Relaxed structures: Fm-3m NaCl(110) on P-4m2 AlGaAs2(100) [zincblende (110)]

1 cell of NaCl(110) on 1 of AlGaAs2(100), with [1-10] along [010]; the film is strained by +2.2% and +1.8% in the plane and −1.3% along its normal. The learned potential PET-MAD placed the film on the substrate, for up to three pairs of terminations. DFT then relaxed up to 6 Å on each side of the interface, with the rest of the substrate held and the rest of the film rigid, and the same atoms of each slab alone.

The interface (6 Al, 12 As, 10 Cl, 6 Ga and 10 Na atoms), relaxed in r2SCAN+rVV10:
44
Lattice="3.9959 0 0 0 5.6719 0 0 0 56" pbc="T T F"
As 1.995 4.082 7.117
Ga 3.993 5.254 7.809
Al 1.998 2.846 9.249
As 3.994 1.431 9.367
As 2.001 4.216 11.321
Ga 0.004 5.653 11.365
As 0 1.421 13.343
Al 1.998 2.836 13.343
Ga 0 0 15.341
As 1.998 4.251 15.341
As 0 1.421 17.339
Al 1.998 2.836 17.339
Ga 0 0 19.337
As 1.998 4.251 19.337
As 0 1.421 21.335
Al 1.998 2.836 21.335
Ga 0 0 23.333
As 1.998 4.251 23.333
As 3.995 1.415 25.33
Al 1.997 2.834 25.332
As 1.996 4.275 27.329
Ga 3.994 0.025 27.352
Al 1.996 2.674 29.148
As 3.994 1.3 29.413
Cl 1.996 3.594 31.368
Na 1.995 0.606 31.521
Na 3.993 3.484 33.335
Cl 3.993 0.659 33.448
Cl 1.995 3.499 35.296
Na 1.995 0.663 35.355
Cl 3.993 0.667 37.279
Na 3.993 3.503 37.279
Na 1.996 0.667 39.216
Cl 1.996 3.503 39.216
Cl 3.993 0.667 41.153
Na 3.993 3.503 41.153
Na 1.996 0.667 43.09
Cl 1.996 3.503 43.09
Cl 3.994 0.667 45.042
Na 3.99 3.503 44.997
Na 2.001 0.671 47.041
Cl 1.995 3.503 46.952
Na 3.99 3.508 48.724
Cl 0.002 0.667 48.914

The strained slab of Fm-3m NaCl(110) alone (10 Cl and 10 Na atoms), relaxed in r2SCAN+rVV10:
20
Lattice="3.9959 0 0 0 5.6719 0 0 0 30.72" pbc="T T F"
Cl 1.997 3.513 6.624
Na 1.989 0.678 6.82
Na 0 3.511 8.494
Cl 3.985 0.677 8.597
Cl 1.992 3.515 10.51
Na 1.988 0.679 10.556
Cl 3.993 0.677 12.461
Na 3.993 3.513 12.461
Na 1.995 0.677 14.398
Cl 1.995 3.513 14.398
Cl 3.993 0.677 16.335
Na 3.993 3.513 16.335
Na 1.995 0.677 18.273
Cl 1.995 3.513 18.273
Cl 3.993 0.677 20.224
Na 3.99 3.513 20.179
Cl 1.994 3.513 22.134
Na 2 0.68 22.223
Na 3.989 3.517 23.906
Cl 0.001 0.677 24.096

The interface (6 Al, 12 As, 10 Cl, 6 Ga and 10 Na atoms), relaxed in r2SCAN+rVV10:
44
Lattice="3.9959 0 0 0 5.6719 0 0 0 56" pbc="T T F"
As 3.987 1.241 7.097
Al 1.989 2.427 7.754
Ga 0 0.022 9.244
As 1.997 4.26 9.336
As 3.993 1.405 11.311
Al 1.996 2.828 11.336
Ga 0 0 13.321
As 1.998 4.251 13.321
As 0 1.421 15.319
Al 1.998 2.836 15.319
Ga 0 0 17.317
As 1.998 4.251 17.317
As 0 1.421 19.315
Al 1.998 2.836 19.315
Ga 0 0 21.313
As 1.998 4.251 21.313
As 0 1.421 23.311
Al 1.998 2.836 23.311
As 2 4.247 25.313
Ga 0.002 5.667 25.303
As 0.003 1.452 27.289
Al 2.001 2.866 27.345
Ga 0.006 5.479 29.062
As 2.004 4.129 29.413
Cl 0.008 0.831 31.39
Na 0.009 3.542 31.596
Na 2.008 0.752 33.343
Cl 2.008 3.598 33.476
Cl 0.011 0.768 35.323
Na 0.012 3.605 35.39
Na 2.01 0.771 37.306
Cl 2.01 3.607 37.306
Cl 0.012 0.771 39.243
Na 0.012 3.607 39.243
Na 2.01 0.771 41.18
Cl 2.01 3.607 41.18
Cl 0.012 0.771 43.117
Na 0.012 3.607 43.117
Na 2.007 0.771 45.023
Cl 2.01 3.607 45.069
Cl 0.012 0.771 46.979
Na 0.018 3.61 47.068
Na 2.007 0.776 48.751
Cl 2.015 3.607 48.941
